Relaxed surfaces of V2AlO4 (Pmma)

Miller indices refer to the conventional cell with roughly a = 5.8 Å, b = 2.9 Å, c = 8.2 Å. A slab's termination, or an adsorbate's site, needn't be the most stable one. Unless it was free, the lattice is the bulk crystal's, which may come from another functional.

A (001) slab (8 Al, 32 O and 16 V atoms), relaxed in r2SCAN with the first 20 atoms held:
56
Lattice="5.8334 0 0 -0.1342 5.9604 0 0 0 29.0088" pbc="T T F"
O 1.425 1.49 11.39
O 1.358 4.47 11.39
O 4.341 1.49 11.598
O 4.274 4.47 11.598
Al 4.375 0 12.537
Al 4.308 2.98 12.537
V 1.425 1.49 13.425
V 1.358 4.47 13.425
O 2.904 0.004 13.527
O -0.054 2.976 13.527
O 2.836 2.984 13.527
O -0.121 5.956 13.527
O 1.425 1.49 15.482
O 1.358 4.47 15.482
V 0 0 15.595
V 2.917 0 15.595
V -0.067 2.98 15.595
V 2.85 2.98 15.595
O 4.341 1.49 15.708
O 4.274 4.47 15.708
O 1.425 1.49 7.069
O 1.358 4.47 7.069
V 0.085 0.002 7.445
V 0.018 2.982 7.445
V 2.764 2.979 7.445
V 2.697 5.959 7.445
O 4.341 1.49 7.486
O 4.274 4.47 7.486
O 5.819 0.001 9.473
V 4.341 1.49 9.545
O 2.863 2.979 9.473
O 5.752 2.981 9.473
V 4.274 4.47 9.545
O 2.796 5.959 9.473
Al 1.458 0 10.466
Al 1.391 2.98 10.466
O 5.814 0.007 17.656
O 2.869 2.973 17.656
O 5.747 2.987 17.656
O 2.802 5.953 17.656
V 4.341 1.49 17.802
V 4.274 4.47 17.802
Al 1.458 0 18.608
Al 1.391 2.98 18.608
O 1.425 1.49 19.535
O 1.358 4.47 19.535
O 4.341 1.49 19.837
O 4.274 4.47 19.837
Al 4.375 0 20.824
Al 4.308 2.98 20.824
V 1.425 1.49 21.46
V 1.358 4.47 21.46
O 0.117 0.027 21.662
O 0.05 3.007 21.662
O 2.733 2.953 21.662
O 2.666 5.934 21.662

A (210) slab (12 Al, 48 O and 24 V atoms, net moment 0.3 μB), relaxed in r2SCAN:
84
Lattice="8.202 0 0 0 8.4344 0 0 0 26.927" pbc="T T F"
Al 4.767 5.865 7.539
O 4.214 7.578 8.051
O 4.18 4.268 8.242
O 6.196 1.962 8.313
O 1.964 2.239 8.282
O 1.97 6.128 8.341
O 8.021 8.289 8.257
V 2.182 4.1 8.427
V 0.045 6.216 8.372
O 6.273 6.225 8.434
V 8.196 1.971 8.478
O 0.174 4.174 8.457
V 6.043 8.375 8.461
Al 5.153 3.081 9.188
Al 2.995 7.231 9.278
V 2.152 2.009 10.266
O 4.202 1.978 10.25
O 2.093 8.345 10.324
V 8.185 8.361 10.293
O 1.993 4.106 10.427
O 6.071 4.101 10.352
O 3.948 6.198 10.401
O 8.039 6.24 10.367
O 6.107 8.282 10.422
O 0.1 2.035 10.459
V 8.112 4.129 10.454
V 5.993 6.187 10.48
Al 5.094 0.954 11.379
Al 3.015 5.145 11.446
O 2.048 1.914 12.394
O 6.091 1.98 12.424
O 3.978 4.046 12.429
V 6.001 4.072 12.397
V 8.156 6.174 12.406
O 0.14 8.268 12.366
V 2.177 8.277 12.448
V 8.154 1.93 12.51
O 8.047 4.054 12.505
O 2.038 6.187 12.498
O 6.099 6.161 12.502
O 4.205 8.304 12.454
Al 3.041 2.949 13.426
Al 5.139 7.241 13.52
O 2.048 4.036 14.41
V 0.047 8.276 14.422
O 3.998 1.946 14.523
V 6.032 1.917 14.461
O 6.121 4.012 14.504
V 0.006 4.05 14.529
O 0.133 6.155 14.456
O 2.117 8.227 14.503
O 6.15 8.274 14.544
O 8.071 1.948 14.567
V 2.175 6.129 14.573
O 4.212 6.146 14.555
Al 3.1 0.831 15.55
Al 5.167 5.062 15.565
V 2.09 4.045 16.418
O 2.09 1.947 16.501
V 0.102 6.088 16.507
O 6.211 6.1 16.544
O 8.114 8.177 16.481
O 6.165 1.833 16.578
V 0.052 1.853 16.643
O 0.085 3.971 16.561
O 2.141 6.139 16.63
V 6.058 8.183 16.664
O 3.998 8.273 16.694
O 4.239 4.065 16.761
Al 5.366 2.823 17.735
Al 3.035 7.216 17.772
V 0.005 8.299 18.45
V 2.138 1.899 18.468
O 2.004 4.016 18.497
O 8.037 6.144 18.504
V 6.102 6.225 18.54
V 8.137 4.05 18.603
Al 3.72 4.369 18.585
O 0.165 1.93 18.688
O 6.06 4.161 18.668
O 4.048 6.088 18.734
O 6.23 8.095 18.674
O 1.985 8.303 18.655
O 4.031 2.565 18.852

A (111) slab (20 Al, 80 O and 40 V atoms), relaxed in r2SCAN:
140
Lattice="10.0649 0 0 3.2253 11.3141 0 0 0 27.0815" pbc="T T F"
V 3.511 9.644 7.696
O 2.649 2.078 7.813
O 8.757 5.017 7.837
O 9.224 7.808 7.834
O 3.361 5.03 7.93
O 5.031 10.681 7.9
O 9.952 10.698 7.868
O 7.805 2.232 8.092
O 4.214 7.835 8.068
V 8.442 0.393 8.436
V 3.881 3.186 8.49
V 9.248 3.419 8.516
Al 1.825 5.534 8.49
V 10.481 8.883 8.456
Al 8.496 11.233 8.559
Al 1.728 0.93 8.739
V 4.982 6.013 8.682
Al 8.43 6.503 8.688
V 5.897 8.908 8.662
O 6.735 7.005 9.026
O 4.993 1.511 9.113
O 10.143 1.504 9.123
O 5.658 4.093 9.086
O 11.614 7.136 9.054
O 12.25 9.748 9.143
O 11.042 4.223 9.209
O 7.604 9.945 9.254
V 6.729 2.559 9.652
V 3.25 8.071 9.854
O 2.48 0.569 10.33
O 9.112 6.249 10.332
O 7.703 0.705 10.353
O 3.343 3.422 10.424
O 8.442 3.473 10.37
O 10.005 9.124 10.417
O 4.243 6.335 10.482
O 4.948 9.076 10.453
Al 1.678 3.893 10.798
Al 8.338 9.581 10.824
V 9.35 1.695 11.043
V 5.054 4.439 11.016
V 10.755 7.241 10.975
V 5.981 7.316 10.98
V 4.082 1.573 11.056
V 11.669 10.152 11.106
Al 8.381 4.986 11.302
Al 4.959 10.632 11.304
O 5.828 2.527 11.516
O 1.617 5.452 11.632
O 3.307 11.167 11.645
O 6.723 5.486 11.67
O 7.594 8.298 11.738
O 12.387 8.254 11.702
O 8.304 11.126 11.686
O 0.941 2.651 11.763
V 6.843 0.807 12.24
V 3.291 6.455 12.322
O 9.154 4.629 12.848
O 5.748 10.272 12.838
O 3.362 1.795 12.943
O 8.491 1.838 12.901
O 4.317 4.702 12.928
O 5.048 7.45 12.855
O 10.053 7.475 12.921
O 10.94 10.37 13.019
Al 1.71 2.34 13.318
Al 8.381 7.951 13.276
V 5.081 2.806 13.433
V 9.412 0.055 13.536
V 10.819 5.609 13.5
V 7.376 11.256 13.545
V 5.969 5.703 13.583
V 11.706 8.507 13.649
Al 8.407 3.36 13.806
Al 5.014 8.971 13.764
O 5.848 0.942 14.062
O 3.361 9.517 14.139
O 0.975 1.039 14.243
O 6.735 3.836 14.161
O 1.675 3.862 14.227
O 2.407 6.61 14.154
O 7.634 6.683 14.234
O 8.297 9.474 14.181
V 3.432 4.857 14.759
V 9.944 10.505 14.841
O 9.195 3.013 15.344
O 5.782 8.66 15.319
O 3.417 0.145 15.437
O 8.484 0.186 15.396
O 4.4 3.059 15.38
O 10.064 5.825 15.412
O 5.106 5.859 15.45
O 10.959 8.785 15.565
Al 1.765 0.68 15.777
Al 8.407 6.326 15.78
V 5.119 1.16 15.976
V 7.438 9.616 16.039
V 12.706 9.738 16.026
V 10.807 3.996 16.101
V 6.034 4.071 16.106
V 11.733 6.873 16.065
Al 8.451 1.731 16.258
Al 5.045 7.419 16.284
O 1.776 2.235 16.628
O 2.48 4.977 16.599
O 6.784 2.188 16.665
O 7.676 5.063 16.75
O 8.346 7.839 16.712
O 3.38 7.889 16.657
O 9.085 10.608 16.729
O 4.243 10.742 16.752
V 3.473 3.241 17.229
V 10.059 8.754 17.43
O 9.184 1.367 17.828
O 4.538 1.565 17.939
O 5.747 7.088 17.873
O 5.173 4.176 18.028
O 11.13 7.219 17.995
O 6.645 9.808 17.958
O 11.795 9.8 17.969
O 10.052 4.306 18.055
Al 4.996 10.382 18.342
V 0.826 2.404 18.419
Al 8.358 4.808 18.394
V 1.741 5.299 18.401
Al 8.291 0.079 18.523
V 6.307 2.429 18.626
Al 4.897 5.778 18.591
V 7.541 7.892 18.566
V 2.841 8.127 18.592
V 8.345 10.919 18.646
O 2.51 3.477 19.014
O 8.983 9.08 18.989
O 1.692 0.631 19.182
O 6.835 0.614 19.214
O 7.564 3.505 19.248
O 3.362 6.283 19.153
O 8.033 6.295 19.244
O 4.074 9.234 19.269
V 3.212 1.668 19.386

A (100) slab (8 Al, 32 O and 16 V atoms), relaxed in r2SCAN:
56
Lattice="5.9619 0 0 0 8.202 0 0 0 26.25" pbc="T T F"
O 2.947 1.813 7.188
O 2.962 6.589 7.258
V 2.942 0.057 7.757
O 1.494 4.349 8.394
O 4.391 4.338 8.401
Al 2.946 5.345 8.504
V 1.626 2.298 8.648
V 4.204 2.291 8.648
O 4.492 0.263 8.807
O 1.453 0.215 8.853
Al 5.926 4.568 9.203
O 5.909 2.791 9.901
O 2.958 6.121 10.144
V 5.905 8.061 10.114
V 2.972 0.019 10.235
O 2.927 2.089 10.252
O 5.955 5.982 10.267
V 4.37 6.057 11.647
O 1.419 8.078 11.631
Al 2.932 3.06 11.72
Al 5.909 3.157 11.664
O 1.47 4.03 11.701
O 4.39 4.035 11.7
V 1.524 6.053 11.692
O 4.459 8.099 11.666
O 5.889 2.076 13.043
V 5.921 0.035 13.135
O 5.895 6.156 13.072
V 2.894 8.175 13.107
O 2.919 2.054 13.17
O 2.925 6.135 13.198
V 1.328 2.157 14.549
O 1.382 4.181 14.541
O 4.424 4.176 14.541
Al 5.882 5.15 14.522
O 1.433 0.132 14.61
O 4.356 0.112 14.575
V 4.444 2.153 14.594
Al 2.905 5.054 14.577
O 2.858 2.228 15.974
O 5.887 6.121 15.989
V 5.843 8.191 16.006
V 2.909 0.149 16.128
O 5.856 2.089 16.097
O 2.905 5.419 16.341
Al 2.888 3.642 17.039
O 4.323 7.948 17.435
O 1.4 7.995 17.389
V 1.226 5.912 17.594
V 4.61 5.919 17.594
Al 5.868 2.866 17.737
O 1.358 3.861 17.848
O 4.423 3.872 17.84
V 5.872 8.154 18.485
O 5.852 1.622 18.984
O 5.867 6.397 19.054

A (212) slab (12 Al, 48 O and 24 V atoms, net moment 0.8 μB), relaxed in r2SCAN:
84
Lattice="8.4344 0 0 4.1273 9.1797 0 0 0 25.7168" pbc="T T F"
O 8.322 7.467 7.118
O 3.965 7.445 7.443
V 10.332 7.381 7.493
Al 7.548 6.206 7.978
O 4.369 4.598 8.129
V 4.169 0.018 8.204
O 8.536 4.855 8.196
O 10.481 9.177 8.232
O 2.04 0.191 8.269
V 4.128 9.159 8.319
V 4.188 6.288 8.925
Al 4.943 3.359 9.098
O 6.275 6.473 9.115
O 8.463 1.734 9.202
O 4.139 1.849 9.238
O 10.558 6.422 9.211
V 2.026 1.836 9.397
Al 9.507 5.026 9.611
O 6.387 3.547 10.016
O 4.168 8.084 10.028
V 6.26 8.344 10.039
O 2.177 3.748 10.116
V 10.502 8.292 10.067
O 8.394 8.398 10.101
Al 7.43 2.218 10.517
O 4.265 5.485 10.917
V 6.372 5.397 10.958
O 8.474 5.482 10.996
O 2.171 0.904 11.121
O 6.361 0.903 11.079
V 4.26 0.976 11.144
Al 3.183 4.201 11.509
O 6.358 7.256 11.811
O 8.494 2.644 11.873
O 4.275 2.873 11.93
V 8.449 7.365 11.889
V 4.248 7.325 11.966
O 10.563 7.479 11.962
Al 1.09 1.349 12.461
V 8.49 4.462 12.81
O 6.404 4.561 12.825
O 2.153 4.605 12.875
O 4.191 9.177 12.913
O 8.458 9.156 12.92
V 6.421 0.067 12.99
Al 5.38 3.201 13.266
O 8.475 6.328 13.662
V 6.348 6.433 13.723
O 2.194 1.678 13.795
V 10.578 6.506 13.76
O 6.413 1.906 13.852
O 4.242 6.5 13.883
Al 3.27 0.36 14.265
V 2.207 3.538 14.649
O 4.294 3.63 14.599
O 8.549 3.593 14.666
O 6.32 8.242 14.807
V 4.216 8.338 14.783
O 10.55 8.293 14.792
Al 7.459 2.309 15.232
O 10.631 5.4 15.533
V 8.505 5.452 15.53
V 4.32 5.394 15.639
O 4.269 0.802 15.662
O 6.408 5.649 15.652
O 8.503 0.992 15.755
Al 9.486 8.693 16.178
V 4.42 2.723 16.334
O 6.415 2.812 16.529
O 8.452 7.285 16.51
O 2.311 2.672 16.565
O 4.311 7.253 16.598
Al 1.494 1.167 16.699
V 6.397 7.414 16.799
O 4.404 4.379 17.41
V 2.263 4.568 17.366
V 6.487 4.59 17.362
O 8.541 4.586 17.4
O 10.472 8.841 17.589
O 6.219 9.093 17.627
Al 11.477 7.492 17.744
O 6.575 6.265 18.278
V 8.659 6.357 18.289
O 10.706 6.185 18.539

A (001) slab (8 Al, 32 O and 16 V atoms), relaxed in r2SCAN:
56
Lattice="5.8334 0 0 -0.1342 5.9604 0 0 0 30.7557" pbc="T T F"
O 4.341 1.49 7.341
O 4.274 4.47 7.341
Al 4.375 0 8.134
Al 4.308 2.98 8.134
O 0.045 0.005 9.215
V 1.425 1.49 9.235
O -0.022 2.985 9.215
O 2.805 2.975 9.215
V 1.358 4.47 9.235
O 2.738 5.956 9.215
O 1.425 1.49 11.21
O 1.358 4.47 11.21
V 2.928 0.004 11.261
V 2.861 2.985 11.261
V 5.755 2.976 11.261
V 5.687 5.956 11.261
O 4.341 1.49 11.405
O 4.274 4.47 11.405
O 5.814 0.003 13.342
O 2.869 2.978 13.342
O 5.747 2.983 13.342
O 2.802 5.958 13.342
V 4.341 1.49 13.461
V 4.274 4.47 13.461
Al 1.458 0 14.322
Al 1.391 2.98 14.322
O 1.425 1.49 15.263
O 1.358 4.47 15.263
O 4.341 1.49 15.493
O 4.274 4.47 15.493
Al 4.375 0 16.434
Al 4.308 2.98 16.434
V 1.425 1.49 17.294
V 1.358 4.47 17.294
O 2.897 0.003 17.414
O -0.048 2.978 17.414
O 2.83 2.983 17.414
O -0.115 5.958 17.414
O 1.425 1.49 19.351
O 1.358 4.47 19.351
V 0.012 0.004 19.495
O 4.341 1.49 19.545
V -0.055 2.985 19.495
V 2.838 2.976 19.495
O 4.274 4.47 19.545
V 2.771 5.956 19.495
O 2.961 0.005 21.54
V 4.341 1.49 21.52
O 2.894 2.985 21.54
O 5.721 2.975 21.54
V 4.274 4.47 21.52
O 5.654 5.956 21.54
Al 1.458 0 22.621
Al 1.391 2.98 22.621
O 1.425 1.49 23.414
O 1.358 4.47 23.414

A (101) slab (12 Al, 48 O and 24 V atoms), relaxed in r2SCAN with the first 30 atoms held:
84
Lattice="5.9619 0 0 0.1313 10.064 0 0 0 28.8188" pbc="T T F"
V 3.047 8.374 12.033
V 6.028 8.374 12.033
Al 2.948 1.647 12.617
Al 5.929 1.647 12.617
O 1.458 2.413 13.161
O 4.439 2.413 13.161
O 2.976 4.991 13.222
O 5.957 4.991 13.222
O 3.042 10.052 13.242
O 6.023 10.052 13.242
O 1.523 7.622 13.287
O 4.504 7.622 13.287
V 1.458 4.071 14.34
V 4.439 4.071 14.34
V 2.981 6.685 14.409
V 5.962 6.685 14.409
V 1.523 9.298 14.478
V 4.504 9.298 14.478
O 1.458 5.748 15.532
O 4.439 5.748 15.532
O 2.92 3.317 15.577
O 5.901 3.317 15.577
O 2.985 8.378 15.597
O 5.966 8.378 15.597
O 1.392 0.893 15.658
O 4.373 0.893 15.658
Al 2.882 1.658 16.202
Al 5.863 1.658 16.202
V 2.915 4.995 16.786
V 5.896 4.995 16.786
V 2.889 1.487 7.496
Al 3.07 4.985 8.129
O 4.533 5.847 8.095
O 1.612 5.857 8.105
O 3.068 3.297 8.391
O 1.416 0.869 8.535
O 4.397 0.921 8.535
O 3.081 8.432 8.59
O 6.054 8.358 8.622
O 0.103 3.507 8.727
Al 0.092 5.222 8.699
V 1.59 7.539 9.404
V 4.499 7.529 9.401
V 5.839 0.019 9.567
V 2.88 0.02 9.691
V 1.526 2.508 9.704
V 4.58 2.535 9.739
O 6.038 6.319 10.306
O 3.039 6.673 10.689
O 1.526 9.083 10.749
O 4.539 9.076 10.746
O 0.033 1.64 10.862
O 3.005 1.68 10.859
O 1.573 4.233 10.904
O 4.479 4.26 10.889
Al 6.01 4.923 11.464
Al 3.021 5.055 11.462
Al 5.922 8.314 17.357
Al 2.933 8.446 17.355
O 1.408 9.136 17.915
O 4.464 9.109 17.929
O 5.807 1.625 17.959
O 2.817 1.665 17.957
O 1.455 4.286 18.069
O 4.404 4.293 18.073
O 5.904 6.696 18.13
O 2.905 7.05 18.513
V 1.324 0.796 19.115
V 4.231 0.77 19.08
V 5.932 3.285 19.128
V 2.973 3.286 19.251
V 1.391 5.83 19.415
V 4.445 5.84 19.418
Al 2.89 8.147 20.12
O 2.879 9.862 20.092
O 5.862 4.937 20.229
O 2.889 5.011 20.196
O 1.435 2.436 20.284
O 4.415 2.384 20.283
O 5.743 0.008 20.428
O 1.369 7.512 20.714
O 4.41 7.522 20.724
Al 5.873 8.384 20.691
V 5.923 1.818 21.322

A (101) slab (20 Al, 80 O and 40 V atoms), relaxed in r2SCAN with the first 30 atoms held:
140
Lattice="5.9619 0 0 0.1313 10.064 0 0 0 38.3246" pbc="T T F"
V 2.915 4.995 16.786
V 5.896 4.995 16.786
Al 2.948 8.332 17.37
Al 5.929 8.332 17.37
O 1.458 9.097 17.914
O 4.439 9.097 17.914
O 2.845 1.612 17.974
O 5.826 1.612 17.974
O 1.392 4.242 18.04
O 4.373 4.242 18.04
O 2.911 6.673 17.995
O 5.892 6.673 17.995
V 1.326 0.692 19.093
V 4.307 0.692 19.093
V 2.85 3.305 19.162
V 5.831 3.305 19.162
V 1.392 5.918 19.231
V 4.373 5.918 19.231
O 1.326 2.368 20.285
O 4.307 2.368 20.285
O 2.92 10.001 20.33
O 5.901 10.001 20.33
O 2.854 4.998 20.35
O 5.835 4.998 20.35
O 1.392 7.577 20.411
O 4.373 7.577 20.411
Al 2.882 8.342 20.955
Al 5.863 8.342 20.955
V 2.784 1.615 21.539
V 5.765 1.615 21.539
V 2.863 1.501 7.508
Al 3.034 4.978 8.148
O 1.573 5.842 8.076
O 4.5 5.831 8.069
O 3.048 3.292 8.427
O 1.386 0.877 8.536
O 4.373 0.931 8.541
O 3.042 8.435 8.563
O 6.013 8.362 8.592
O 0.083 3.494 8.749
Al 6.018 5.208 8.681
V 1.547 7.529 9.365
V 4.46 7.523 9.361
V 5.81 0.019 9.556
V 2.845 0.019 9.683
V 1.509 2.5 9.735
V 4.569 2.522 9.77
O 6.007 6.306 10.271
O 3.013 6.649 10.636
O 1.474 9.076 10.707
O 4.497 9.073 10.707
O 5.982 1.61 10.888
O 2.993 1.66 10.88
O 1.574 4.228 10.91
O 4.472 4.249 10.899
Al 6.007 4.922 11.451
Al 3.019 5.055 11.469
V 2.989 8.369 11.968
V 5.965 8.395 11.983
Al 2.978 1.628 12.647
Al 5.961 1.601 12.658
O 1.482 2.4 13.173
O 4.476 2.401 13.167
O 3.013 5.022 13.231
O 5.993 5.016 13.199
O 1.494 7.638 13.258
O 4.476 7.63 13.257
O 3.084 10.028 13.257
O 6.069 10.007 13.267
V 1.505 4.065 14.358
V 4.489 4.066 14.359
V 2.947 6.732 14.394
V 5.932 6.724 14.39
V 1.583 9.266 14.497
V 4.549 9.268 14.488
O 1.448 5.758 15.514
O 4.427 5.758 15.512
O 2.962 3.309 15.585
O 5.943 3.307 15.587
O 3.024 8.381 15.611
O 5.999 8.378 15.606
O 1.417 0.882 15.655
O 4.398 0.881 15.653
Al 2.908 1.648 16.203
Al 5.888 1.647 16.204
Al 2.792 4.963 22.121
Al 5.773 4.962 22.121
O 2.737 3.303 22.738
O 5.719 3.301 22.74
O 1.301 5.728 22.67
O 4.282 5.729 22.671
O 2.812 8.296 22.719
O 5.788 8.293 22.714
O 1.271 0.853 22.811
O 4.253 0.852 22.813
V 1.266 7.408 23.828
V 4.263 7.406 23.836
V 5.865 9.942 23.93
V 2.879 9.95 23.935
V 1.213 2.545 23.966
V 4.192 2.544 23.965
O 2.687 1.594 25.125
O 5.667 1.588 25.094
O 5.727 6.646 25.068
O 2.743 6.667 25.058
O 1.356 9.036 25.066
O 4.336 9.044 25.068
O 1.237 4.21 25.151
O 4.204 4.209 25.157
Al 2.719 5.009 25.666
Al 5.703 4.983 25.678
V 2.847 8.279 26.341
V 5.823 8.305 26.356
Al 5.662 1.555 26.856
Al 2.673 1.688 26.873
O 1.145 2.382 27.414
O 4.209 2.361 27.426
O 5.687 4.95 27.445
O 2.698 5.001 27.437
O 1.376 7.598 27.618
O 4.315 7.601 27.618
O 5.799 10.025 27.689
O 2.673 0.304 28.054
V 1.21 4.11 28.59
V 4.111 4.088 28.555
V 5.835 6.591 28.641
V 2.87 6.591 28.768
V 1.303 9.145 28.959
V 4.352 9.151 28.964
Al 2.663 1.402 29.643
O 2.635 3.116 29.576
O 2.799 8.312 29.732
O 1.333 5.733 29.789
O 4.307 5.679 29.784
O 5.77 8.239 29.761
O 5.632 3.318 29.897
O 1.145 0.768 30.249
Al 5.646 1.632 30.177
O 4.18 0.779 30.256
V 5.818 5.109 30.816

A (111) slab (20 Al, 80 O and 40 V atoms), relaxed in r2SCAN with the first 48 atoms held:
140
Lattice="10.0649 0 0 3.2253 11.3141 0 0 0 26.4872" pbc="T T F"
O 4.292 0.253 11.1
O 4.991 3.033 11.065
O 10.052 3.051 11.076
O 10.937 5.91 11.1
O 6.632 8.708 11.076
O 11.636 8.69 11.065
V 6.684 4.041 11.694
V 3.264 9.698 11.694
O 2.431 2.171 12.289
O 3.316 5.031 12.313
O 8.377 5.048 12.324
O 9.076 7.828 12.289
O 4.957 10.705 12.324
O 9.961 10.688 12.313
O 7.641 2.278 12.355
O 4.221 7.935 12.355
Al 1.656 5.565 12.639
Al 8.301 11.222 12.639
V 8.413 0.404 12.946
V 4.09 3.174 12.91
V 4.994 6.061 12.946
V 10.735 8.831 12.91
V 9.317 3.291 12.983
V 5.897 8.948 12.983
Al 1.686 0.9 13.254
Al 8.331 6.557 13.254
O 5.766 4.187 13.538
O 12.411 9.844 13.538
O 5.03 1.417 13.569
O 10.091 1.434 13.58
O 10.975 4.294 13.604
O 6.671 7.091 13.58
O 11.675 7.074 13.569
O 7.556 9.951 13.604
V 6.723 2.424 14.199
V 3.303 8.081 14.199
O 2.47 0.554 14.793
O 3.355 3.414 14.817
O 8.416 3.432 14.828
O 9.115 6.211 14.793
O 4.996 9.089 14.828
O 10 9.071 14.817
O 7.68 0.661 14.859
O 4.26 6.318 14.859
Al 1.695 3.948 15.143
Al 8.34 9.605 15.143
V 4.129 1.557 15.414
V 10.774 7.214 15.414
O 1.896 2.591 7.301
O 2.591 5.341 7.257
O 8.541 8.248 7.301
O 9.237 10.998 7.257
O 6.802 2.627 7.35
O 3.383 8.284 7.35
O 7.771 5.437 7.589
O 4.351 11.094 7.589
V 7.271 0.76 7.902
V 2.518 1.035 7.936
Al 5.277 3.151 7.915
V 3.852 6.417 7.902
V 9.163 6.692 7.936
Al 11.922 8.808 7.915
V 8.44 3.598 8.124
Al 1.71 4.115 8.136
V 5.02 9.255 8.124
Al 8.355 9.772 8.136
O 4.966 4.736 8.491
O 10.11 4.697 8.495
O 6.69 10.354 8.495
O 11.611 10.393 8.491
O 9.031 1.671 8.566
O 4.344 1.86 8.572
O 5.611 7.328 8.566
O 10.989 7.517 8.572
V 10.099 0.14 9.103
V 6.68 5.797 9.103
O 1.761 1.041 9.804
O 6.706 1.034 9.827
O 2.406 3.809 9.772
O 3.286 6.691 9.827
O 8.406 6.698 9.804
O 9.051 9.467 9.772
O 7.583 3.98 9.859
O 4.163 9.637 9.859
Al 5.035 1.51 10.168
Al 11.68 7.167 10.168
V 4.03 4.818 10.433
V 9.33 4.913 10.416
V 10.675 10.475 10.433
V 5.91 10.57 10.416
V 8.387 2.05 10.469
V 4.967 7.707 10.469
Al 1.664 2.548 10.74
Al 8.309 8.205 10.74
O 9.16 0.144 10.972
O 5.74 5.801 10.972
V 5.026 4.445 15.449
V 11.671 10.102 15.449
V 9.384 1.661 15.511
V 5.964 7.318 15.511
Al 8.371 4.955 15.72
Al 4.951 10.612 15.72
O 1.685 5.474 16.04
O 8.33 11.131 16.04
O 5.786 2.582 16.094
O 0.965 2.698 16.143
O 6.72 5.447 16.125
O 2.366 8.239 16.094
O 7.61 8.355 16.143
O 3.3 11.105 16.125
V 6.772 0.814 16.706
V 3.352 6.472 16.706
O 9.14 4.606 17.281
O 5.72 10.263 17.281
O 8.505 1.731 17.448
O 3.389 1.827 17.372
O 4.468 4.787 17.422
O 5.085 7.388 17.448
O 10.034 7.484 17.372
O 11.113 10.444 17.422
Al 1.721 2.345 17.724
Al 8.366 8.002 17.724
V 10.857 5.623 17.84
V 7.438 11.28 17.84
Al 8.264 3.328 18.015
Al 4.844 8.985 18.015
V 9.657 0.036 18.073
V 5.145 2.833 18.057
V 6.238 5.693 18.073
V 11.79 8.49 18.057
O 5.839 1.03 18.566
O 1.629 3.869 18.623
O 2.42 6.687 18.566
O 8.274 9.526 18.623
O 0.853 1.152 18.652
O 6.804 3.885 18.679
O 7.498 6.809 18.652
O 3.384 9.542 18.679
V 3.163 4.899 18.856
V 9.808 10.556 18.856

A (112) slab (20 Al, 80 O and 40 V atoms), relaxed in r2SCAN with the first 50 atoms held:
140
Lattice="10.1399 0 0 3.6598 12.7041 0 0 0 25.6518" pbc="T T F"
O 2.453 5.336 11.109
O 7.516 5.338 11.105
O 4.283 11.688 11.109
O 9.346 11.69 11.105
V 9.324 2.108 11.23
V 11.154 8.46 11.23
O 3.245 0.3 11.708
O 8.349 0.318 11.73
Al 2.466 1.893 11.729
V 6.712 3.485 11.719
Al 10.957 5.077 11.709
O 5.075 6.652 11.708
O 10.179 6.671 11.73
Al 4.296 8.245 11.729
V 8.542 9.837 11.719
Al 12.787 11.429 11.709
V 4.1 4.862 12.208
V 5.93 11.214 12.208
O 0.83 1.634 12.329
O 5.908 1.632 12.333
O 2.66 7.986 12.329
O 7.737 7.984 12.333
O 3.289 3.025 12.818
O 8.382 2.99 12.834
V 6.75 6.183 12.826
O 10.212 9.342 12.834
O 5.119 9.377 12.818
V 8.58 12.535 12.826
O 5.763 4.383 13.318
O 10.84 4.381 13.323
O 7.593 10.735 13.318
O 12.67 10.733 13.323
V 7.571 1.153 13.444
V 9.401 7.505 13.444
Al 0.714 0.937 13.942
V 4.959 2.53 13.933
Al 9.204 4.122 13.923
O 3.322 5.696 13.921
O 8.426 5.715 13.944
Al 2.544 7.289 13.942
V 6.789 8.882 13.933
Al 11.034 10.474 13.923
O 5.152 12.048 13.921
O 10.256 12.067 13.944
V 2.347 3.906 14.422
V 4.177 10.258 14.422
O 4.155 0.676 14.547
O 9.218 0.678 14.542
O 5.985 7.028 14.547
O 11.048 7.03 14.542
O 6.876 2.328 7.102
O 8.706 8.68 7.102
Al 6.036 3.738 7.59
Al 7.866 10.09 7.59
V 10.22 5.261 7.678
V 12.05 11.613 7.678
V 5.8 0.779 7.776
V 7.63 7.131 7.776
O 4.439 3.26 7.869
O 9.427 3.495 7.872
O 6.268 9.612 7.869
O 11.257 9.847 7.872
V 8.44 1.824 8.29
O 6.824 5.101 8.286
V 10.27 8.176 8.29
O 8.654 11.453 8.286
O 1.739 4.917 8.434
O 3.569 11.269 8.434
O 7.352 0.043 8.861
O 9.182 6.395 8.861
O 4.269 6.227 8.978
O 6.099 12.579 8.978
V 11.035 3.136 9.106
V 12.865 9.488 9.106
O 10.115 1.293 9.498
Al 4.179 2.83 9.523
V 8.477 4.473 9.486
Al 2.619 6.052 9.47
O 11.945 7.645 9.498
Al 6.009 9.182 9.523
V 10.307 10.826 9.486
Al 4.449 12.404 9.47
O 4.976 1.221 9.59
O 6.806 7.573 9.59
V 5.747 5.87 9.945
V 7.576 12.222 9.945
O 2.555 2.593 10.12
O 7.681 2.579 10.075
O 4.385 8.945 10.12
O 9.511 8.931 10.075
O 5.052 3.99 10.58
O 10.09 3.959 10.649
O 6.881 10.342 10.58
O 11.92 10.311 10.649
V 6.68 0.791 10.665
V 8.51 7.143 10.665
O 1.545 2.069 15.011
V 4.984 5.225 14.964
O 3.375 8.421 15.011
V 6.814 11.577 14.964
O 6.618 2.036 15.076
O 8.448 8.388 15.076
O 4.025 3.354 15.534
O 9.119 3.439 15.548
O 5.855 9.706 15.534
O 10.949 9.791 15.548
V 5.942 0.161 15.709
V 7.772 6.513 15.709
O 6.708 4.823 16.005
O 8.538 11.175 16.005
Al 7.492 3.205 16.144
O 1.504 4.728 16.15
Al 9.321 9.558 16.144
O 3.334 11.081 16.15
Al 9.065 0.003 16.204
V 3.115 1.463 16.204
Al 10.895 6.355 16.204
V 4.945 7.815 16.204
V 10.682 2.699 16.639
V 12.512 9.051 16.639
O 4.301 6.059 16.696
O 9.225 6.184 16.672
O 6.131 12.411 16.696
O 11.055 12.536 16.672
V 3.236 4.315 17.055
V 5.066 10.667 17.055
O 9.886 1.193 17.176
O 11.715 7.545 17.176
O 4.837 0.978 17.365
O 6.667 7.33 17.365
O 2.264 2.602 17.46
O 4.094 8.955 17.46
O 7.12 2.864 17.797
V 5.849 5.373 17.768
O 8.95 9.216 17.797
V 7.679 11.726 17.768
Al 5.504 2.423 18.012
Al 7.334 8.775 18.012
O 4.637 3.857 18.399
O 6.467 10.21 18.399
